Relaxed structures: CoSi2 on Si(110), with segregated Ge

The contact is strained to fit the semiconductor's face, in one or more orientations, and the learned potential PET-MAD chose the terminations. DFT then relaxed each cell, with the semiconductor's middle held.

A periodic cell with two interfaces (Co16Ge2Si82), relaxed in r2SCAN:
100
Lattice="3.8464 5.4397 0 -3.8464 5.4397 0 -1.9457 -2.8039 39.8672" pbc="T T T"
Si -1.923 2.72 0
Si 1.923 2.72 0
Si 0 4.08 0
Si 0 9.519 0
Si 0 0 1.923
Si 0 5.44 1.923
Si -1.923 6.8 1.923
Si 1.923 6.8 1.923
Si -1.923 2.72 3.846
Si 1.923 2.72 3.846
Si 0 4.08 3.846
Si 0 9.519 3.846
Si -3.849 5.426 5.775
Si -0.002 5.423 5.785
Si -1.926 6.787 5.763
Si 1.921 6.787 5.763
Si -1.928 2.696 7.684
Si -0.005 4.059 7.716
Si -1.928 8.136 7.684
Si -0.005 9.485 7.683
Si -1.904 6.773 9.597
Si 1.891 6.772 9.597
Ge -3.853 5.397 9.667
Si -0.006 5.395 9.665
Si -1.93 2.634 11.532
Si -1.931 8.074 11.532
Si -3.855 4.082 11.696
Si -0.008 4.095 11.661
Co -0.012 0.082 13.516
Co -0.012 5.518 13.508
Si -1.935 1.465 13.582
Si -1.936 4.408 13.62
Si 1.911 4.408 13.621
Si -1.937 6.904 13.581
Si -0.013 1.61 15.297
Co -1.936 2.954 15.309
Co 1.911 2.953 15.309
Si -0.013 7.047 15.292
Si -3.86 4.243 15.43
Si -0.013 4.244 15.428
Co -0.014 0.25 17.173
Si -1.937 1.546 17.19
Si -1.937 4.335 17.195
Si 1.909 4.335 17.194
Co -0.014 5.691 17.172
Si -1.938 6.985 17.19
Si -0.014 1.648 19.022
Co -1.937 2.938 19.034
Co 1.909 2.939 19.034
Si -3.861 4.257 19.015
Si -0.015 4.256 19.015
Si -0.015 7.088 19.021
Co -0.015 0.213 20.842
Co -0.015 5.653 20.842
Si -1.939 1.532 20.857
Si -1.938 4.363 20.86
Si 1.908 4.362 20.859
Si -1.938 6.972 20.857
Si -0.016 1.6 22.684
Co -1.938 2.954 22.705
Co 1.908 2.954 22.703
Si -3.862 4.25 22.681
Si -0.015 4.25 22.681
Si -0.015 7.04 22.683
Si -1.938 1.498 24.444
Si -1.939 6.937 24.441
Co -0.014 0.206 24.566
Si -1.939 4.3 24.584
Si 1.908 4.302 24.579
Co -0.015 5.646 24.566
Si -0.015 1.654 26.255
Si -3.862 4.149 26.287
Si -0.014 4.149 26.286
Si -0.016 7.094 26.256
Co -1.939 2.763 26.368
Co 1.908 2.767 26.361
Si -1.938 1.326 28.207
Si -1.938 6.753 28.173
Si -3.862 5.305 28.338
Si -0.014 5.305 28.338
Si -1.939 2.616 30.205
Ge -1.939 8.058 30.204
Si -3.837 3.994 30.269
Si -0.042 3.994 30.269
Si -1.941 1.272 32.15
Si -3.865 5.348 32.185
Si -0.017 5.348 32.185
Si -1.941 6.697 32.183
Si -1.943 2.626 34.085
Si -3.866 3.991 34.102
Si -0.019 3.991 34.102
Si -1.943 8.068 34.095
Si -1.946 1.276 36.021
Si -3.869 5.356 36.021
Si -0.022 5.356 36.021
Si -1.946 6.715 36.021
Si -1.946 2.636 37.944
Si -3.869 3.996 37.944
Si -0.022 3.996 37.944
Si -1.946 8.075 37.944

A periodic cell with two interfaces (Co24Ge2Si124), relaxed in r2SCAN:
150
Lattice="3.8464 5.4397 0 -7.6929 5.4397 0 -3.2185 0.8855 40.0513" pbc="T T T"
Si -1.923 2.72 0
Si 1.923 2.72 0
Si -3.846 4.08 0
Si 0 4.08 0
Si -1.923 8.159 0
Si -3.846 9.519 0
Si -1.923 1.36 1.923
Si -7.693 5.44 1.923
Si -3.846 5.44 1.923
Si 0 5.44 1.923
Si -5.77 6.8 1.923
Si -1.923 6.8 1.923
Si -1.923 2.72 3.846
Si -3.846 4.08 3.846
Si 0 4.08 3.846
Si -5.77 8.159 3.846
Si -1.923 8.159 3.846
Si -3.846 9.519 3.846
Si -1.93 1.355 5.765
Si -7.698 5.436 5.771
Si -3.851 5.447 5.761
Si -0.006 5.433 5.769
Si -5.776 6.801 5.776
Si -1.921 6.799 5.767
Si -1.945 2.715 7.68
Si -3.851 4.093 7.679
Si -0.023 4.072 7.691
Si -5.787 8.167 7.697
Si -1.913 8.158 7.687
Si -3.845 9.489 7.672
Si -1.964 1.326 9.572
Ge -7.707 5.436 9.62
Si -0.032 5.419 9.616
Si -3.855 5.484 9.577
Si -5.75 6.824 9.627
Si -1.919 6.806 9.613
Si -2.05 2.585 11.522
Si -0.098 4.009 11.499
Si -3.758 4.205 11.522
Si -1.853 8.198 11.505
Si -5.846 8.114 11.592
Si -3.791 9.531 11.61
Si -8.133 5.669 13.531
Si -5.381 6.547 13.533
Co -4.833 8.828 13.535
Co -2.269 1.611 13.577
Si 0.938 4.817 13.585
Co -3.551 5.168 13.58
Si -2.911 7.402 13.582
Si -4.143 2.911 13.684
Si -1.675 3.866 13.691
Co -6.761 6.111 15.296
Si -0.963 2.034 15.414
Co -0.333 4.292 15.427
Si -4.862 4.746 15.415
Si -2.242 5.685 15.409
Si 0.273 6.544 15.415
Co -1.642 7.934 15.419
Si -6.116 8.38 15.373
Si -3.556 9.28 15.375
Co -3.558 5.216 17.246
Si -8.044 5.662 17.213
Si -5.476 6.559 17.209
Co -4.834 8.829 17.237
Co -2.262 1.57 17.253
Si -4.162 2.938 17.253
Si -1.669 3.843 17.259
Si 0.986 4.747 17.262
Si -2.948 7.477 17.263
Si -0.96 2.023 19.092
Co -0.35 4.296 19.093
Si -4.867 4.755 19.082
Si -2.242 5.653 19.097
Co -6.758 6.108 19.076
Si 0.273 6.565 19.106
Co -1.619 7.924 19.098
Si -6.138 8.382 19.09
Si -3.526 9.275 19.084
Si -4.161 2.93 20.945
Si -1.652 3.849 20.945
Si 0.959 4.743 20.938
Co -3.558 5.202 20.928
Si -8.065 5.663 20.935
Si -5.45 6.561 20.921
Si -2.933 7.473 20.932
Co -4.827 8.83 20.934
Co -2.265 1.579 20.952
Si -0.98 2.023 22.817
Co -0.343 4.298 22.794
Si -4.859 4.749 22.777
Si -2.232 5.648 22.765
Co -6.76 6.116 22.774
Si 0.3 6.567 22.821
Co -1.618 7.91 22.787
Si -6.161 8.38 22.769
Si -3.509 9.282 22.77
Si -4.16 2.939 24.618
Co -3.531 5.195 24.617
Si -8.055 5.653 24.621
Si -5.449 6.583 24.614
Si -2.929 7.445 24.63
Co -4.841 8.834 24.608
Co -2.259 1.575 24.739
Si -1.617 3.846 24.663
Si 0.941 4.745 24.659
Si -4.88 4.774 26.346
Si -3.502 9.258 26.352
Co -0.334 4.297 26.504
Si -2.26 5.724 26.457
Co -6.747 6.077 26.457
Si 0.209 6.578 26.501
Si -8.579 7.455 26.509
Co -1.617 7.961 26.463
Si -6.107 8.31 26.452
Si 0.708 4.99 28.429
Si -5.241 3.5 28.518
Si -1.346 3.572 28.454
Si -3.281 4.918 28.543
Si -6.951 5.12 28.519
Si -5.037 9.108 28.537
Si -3.227 6.32 30.432
Ge 0.637 6.33 30.423
Si -8.945 7.718 30.419
Si -5.114 7.707 30.429
Si -7.049 6.384 30.473
Si -1.311 7.668 30.466
Si -5.145 3.608 32.368
Si -1.297 3.619 32.352
Si -7.051 4.987 32.367
Si -3.224 4.966 32.355
Si -5.115 9.052 32.36
Si -7.049 10.382 32.373
Si -7.06 6.335 34.288
Si -3.216 6.322 34.281
Si 0.631 6.324 34.278
Si -8.986 7.689 34.273
Si -5.13 7.689 34.281
Si -1.293 7.683 34.283
Si -5.142 3.605 36.205
Si -1.295 3.605 36.205
Si -7.065 4.965 36.205
Si -3.218 4.965 36.205
Si -5.142 9.045 36.205
Si -7.065 10.405 36.205
Si -7.065 6.325 38.128
Si -3.218 6.325 38.128
Si 0.628 6.325 38.128
Si -8.988 7.685 38.128
Si -5.142 7.685 38.128
Si -1.295 7.685 38.128

A periodic cell with two interfaces (Co30Ge4Si172), relaxed in r2SCAN:
206
Lattice="0 5.4397 0 -15.3857 0 0 6.3848 -0.0218 40.8902" pbc="T T T"
Si -13.462 2.72 0
Si -9.616 2.72 0
Si -5.77 2.72 0
Si -1.923 2.72 0
Si -11.539 4.08 0
Si -7.693 4.08 0
Si -3.846 4.08 0
Si 0 4.08 0
Si -11.539 0 1.923
Si -7.693 0 1.923
Si -3.846 0 1.923
Si 0 0 1.923
Si -13.462 1.36 1.923
Si -9.616 1.36 1.923
Si -5.77 1.36 1.923
Si -1.923 1.36 1.923
Si -13.462 2.72 3.846
Si -9.616 2.72 3.846
Si -5.77 2.72 3.846
Si -1.923 2.72 3.846
Si -11.539 4.08 3.846
Si -7.693 4.08 3.846
Si -3.846 4.08 3.846
Si 0 4.08 3.846
Si -7.697 -0.001 5.775
Si -3.846 -0.002 5.769
Si -0.006 0.005 5.755
Si -13.465 1.35 5.753
Si -9.622 1.358 5.768
Si -5.772 1.355 5.773
Si -1.926 1.362 5.773
Si -11.543 5.435 5.774
Si -13.477 2.713 7.66
Si -9.624 2.728 7.681
Si -5.779 2.717 7.693
Si -1.918 2.724 7.699
Si -11.559 4.069 7.698
Si -7.696 4.073 7.694
Si -3.852 4.065 7.682
Si 0.002 4.078 7.661
Si -11.583 0.03 9.594
Si -3.804 0.001 9.576
Si -9.678 1.349 9.573
Si -1.898 1.32 9.594
Si -13.485 1.371 9.583
Si 0.003 5.418 9.584
Ge -5.74 1.386 9.694
Ge -7.743 5.402 9.695
Si -9.815 2.639 11.489
Si -13.436 2.753 11.472
Si -0.054 4.034 11.473
Si -3.675 4.147 11.493
Si -1.917 2.578 11.567
Si -5.694 2.846 11.614
Si -7.794 3.939 11.613
Si -11.574 4.206 11.564
Si 2.104 1.868 13.64
Si -0.216 4.909 13.644
Si -10.409 1.901 13.678
Si -5.405 1.914 13.745
Si -2.929 1.938 13.745
Si -10.567 4.836 13.746
Si -8.095 4.87 13.743
Si -3.066 4.864 13.689
Si -0.369 1.978 13.828
Si -13.123 4.807 13.824
Si -7.982 2.054 13.953
Si -5.499 4.722 13.951
Co -1.64 0.582 15.016
Co -11.85 0.764 15.011
Co -9.347 3.434 15.048
Co 0.948 3.393 14.963
Co -6.744 0.661 15.133
Co -4.145 3.34 15.052
Si -2.882 1.986 16.444
Si -0.34 2.011 16.404
Si -10.595 2.062 16.446
Si 2.228 2.065 16.41
Si -2.894 4.712 16.447
Si -0.333 4.717 16.413
Si -10.607 4.794 16.437
Si 2.236 4.773 16.402
Si -5.454 2.027 16.485
Si -8.043 2.063 16.475
Si -8.033 4.736 16.485
Si -5.444 4.709 16.479
Co 0.946 0.671 17.713
Co -11.89 3.422 17.733
Co -1.599 3.361 17.74
Co -4.167 0.65 17.771
Co -9.316 0.682 17.767
Co -6.742 3.381 17.787
Si -8.019 2.012 19.128
Si -5.448 2.012 19.122
Si -2.893 2.022 19.107
Si -0.328 2.011 19.09
Si 2.224 2.038 19.071
Si -10.605 2.057 19.086
Si -5.458 4.737 19.126
Si -2.881 4.723 19.1
Si -10.591 4.75 19.099
Si -8.027 4.761 19.113
Si -0.332 4.754 19.08
Si 2.22 4.766 19.084
Co -11.881 0.681 20.419
Co -1.613 0.667 20.439
Co -9.305 3.387 20.439
Co 0.942 3.392 20.424
Co -6.73 0.653 20.46
Co -4.167 3.382 20.455
Si -10.583 2.013 21.767
Si -8.02 2.024 21.781
Si -5.445 2.007 21.796
Si -2.893 2.019 21.799
Si -0.344 2.05 21.779
Si 2.232 2.036 21.753
Si -8.005 4.716 21.794
Si -5.449 4.736 21.809
Si -10.592 4.761 21.752
Si -2.898 4.762 21.789
Si -0.333 4.752 21.772
Si 2.223 4.762 21.757
Co -9.294 0.652 23.114
Co 0.942 0.685 23.109
Co -6.72 3.353 23.149
Co -1.626 3.413 23.14
Co 3.517 3.393 23.093
Co -4.17 0.664 23.168
Si -10.577 2.038 24.397
Si -8.003 1.979 24.446
Si -0.331 2.063 24.434
Si 2.219 2.065 24.402
Si -10.568 4.711 24.407
Si -8.015 4.712 24.437
Si 2.229 4.747 24.397
Si -0.342 4.788 24.437
Si -5.46 2.001 24.481
Si -2.891 2.058 24.469
Si -5.452 4.709 24.472
Si -2.884 4.763 24.478
Co 3.519 0.673 25.749
Co -9.263 3.34 25.836
Co 0.921 3.435 25.831
Co -6.759 0.571 25.873
Co -1.582 0.752 25.866
Co -4.17 3.382 25.921
Si 2.277 2.054 26.929
Si -10.627 4.722 26.928
Si -10.522 1.91 27.142
Si -8.043 1.939 27.139
Si -5.484 1.965 27.059
Si -2.855 4.799 27.057
Si -0.294 4.837 27.139
Si 2.182 4.859 27.14
Si -3.005 1.866 27.239
Si -0.158 1.912 27.197
Si -8.202 4.874 27.209
Si -5.332 4.902 27.244
Si -7.04 2.569 29.324
Si 4.569 2.835 29.275
Si 2.469 3.931 29.273
Si -1.312 4.2 29.319
Si 0.447 2.631 29.393
Si -3.172 2.739 29.414
Si -5.175 4.02 29.415
Si -8.797 4.136 29.399
Ge 4.515 1.374 31.195
Ge 2.511 5.392 31.193
Si -8.936 -0.011 31.315
Si -1.329 0.017 31.294
Si -7.03 1.307 31.295
Si 0.575 1.338 31.311
Si -3.23 1.358 31.305
Si -5.128 5.405 31.303
Si -7.057 2.709 33.19
Si -3.23 2.701 33.227
Si 0.624 2.713 33.206
Si 4.468 2.705 33.196
Si -8.99 4.051 33.208
Si -5.138 4.064 33.227
Si -1.31 4.054 33.19
Si 2.55 4.061 33.195
Si -8.992 -0.019 35.122
Si -5.151 -0.013 35.136
Si 2.543 -0.017 35.117
Si -7.071 1.344 35.115
Si -3.225 1.334 35.134
Si 0.617 1.34 35.119
Si 4.468 1.339 35.115
Si -1.304 5.417 35.117
Si -7.078 2.698 37.044
Si -3.231 2.698 37.044
Si 0.615 2.698 37.044
Si 4.462 2.698 37.044
Si -9.001 4.058 37.044
Si -5.154 4.058 37.044
Si -1.308 4.058 37.044
Si 2.538 4.058 37.044
Si -7.078 1.338 38.967
Si -3.231 1.338 38.967
Si 0.615 1.338 38.967
Si 4.462 1.338 38.967
Si -9.001 5.418 38.967
Si -5.154 5.418 38.967
Si -1.308 5.418 38.967
Si 2.538 5.418 38.967
